Relaxed structures: Fm-3m PbTe(100) on P42/mmc PtS(101)

5 cells of PbTe(100) on 4 of PtS(101), with [031] along [1-2-1]; the film is strained by −3.2% and −4.4% in the plane and +0.1% along its normal. The learned potential PET-MAD placed the film on the substrate, for up to three pairs of terminations. DFT then relaxed up to 6 Å on each side of the interface, with the rest of the substrate held and the rest of the film rigid, and the same atoms of each slab alone.

The strained slab of Fm-3m PbTe(100) alone (35 Pb and 35 Te atoms), relaxed in r2SCAN+rVV10:
70
Lattice="6.9529 7.0396 0 -6.9529 7.0396 0 0 0 33.6" pbc="T T F"
Te -0.673 2.007 6.951
Te 0.72 6.232 6.951
Te -3.454 7.639 6.951
Te 2.109 10.455 6.952
Te -2.062 11.864 6.952
Pb 2.108 3.425 7.208
Pb -2.062 4.833 7.207
Pb 3.499 7.648 7.207
Pb -0.673 9.056 7.208
Pb 0.718 13.28 7.207
Pb -0.667 2.003 10.124
Pb 0.723 6.224 10.125
Pb -3.449 7.634 10.124
Pb 2.112 10.448 10.125
Pb -2.059 11.858 10.126
Te 2.113 3.406 10.307
Te -2.06 4.814 10.307
Te 3.504 7.632 10.307
Te -0.669 9.036 10.307
Te 0.721 13.261 10.306
Te -0.668 2.005 13.55
Pb 2.113 3.413 13.55
Pb -2.058 4.821 13.55
Te 0.723 6.229 13.55
Te -3.449 7.637 13.55
Pb 3.504 7.636 13.55
Pb -0.668 9.045 13.55
Te 2.113 10.452 13.55
Te -2.058 11.86 13.55
Pb 0.723 13.268 13.55
Pb -0.668 2.005 16.806
Te 2.113 3.413 16.806
Te -2.058 4.821 16.806
Pb 0.723 6.229 16.806
Pb -3.449 7.637 16.806
Te 3.504 7.636 16.806
Te -0.668 9.045 16.806
Pb 2.113 10.452 16.806
Pb -2.058 11.86 16.806
Te 0.723 13.268 16.806
Te -0.668 2.005 20.062
Pb 2.113 3.413 20.062
Pb -2.058 4.821 20.062
Te 0.723 6.229 20.062
Te -3.449 7.637 20.062
Pb 3.504 7.636 20.062
Pb -0.668 9.045 20.062
Te 2.113 10.452 20.062
Te -2.058 11.86 20.062
Pb 0.723 13.268 20.062
Te 2.11 3.41 23.3
Te -2.061 4.818 23.3
Te 3.501 7.633 23.3
Te -0.671 9.041 23.3
Te 0.72 13.265 23.3
Pb -0.671 2.005 23.473
Pb 0.719 6.228 23.473
Pb -3.453 7.636 23.473
Pb 2.11 10.452 23.473
Pb -2.062 11.86 23.473
Pb 2.109 3.416 26.406
Pb -2.063 4.824 26.406
Pb 3.5 7.639 26.406
Pb -0.672 9.047 26.406
Pb 0.718 13.271 26.406
Te -0.671 2.001 26.649
Te 0.72 6.224 26.649
Te -3.452 7.632 26.649
Te 2.11 10.448 26.649
Te -2.061 11.856 26.649
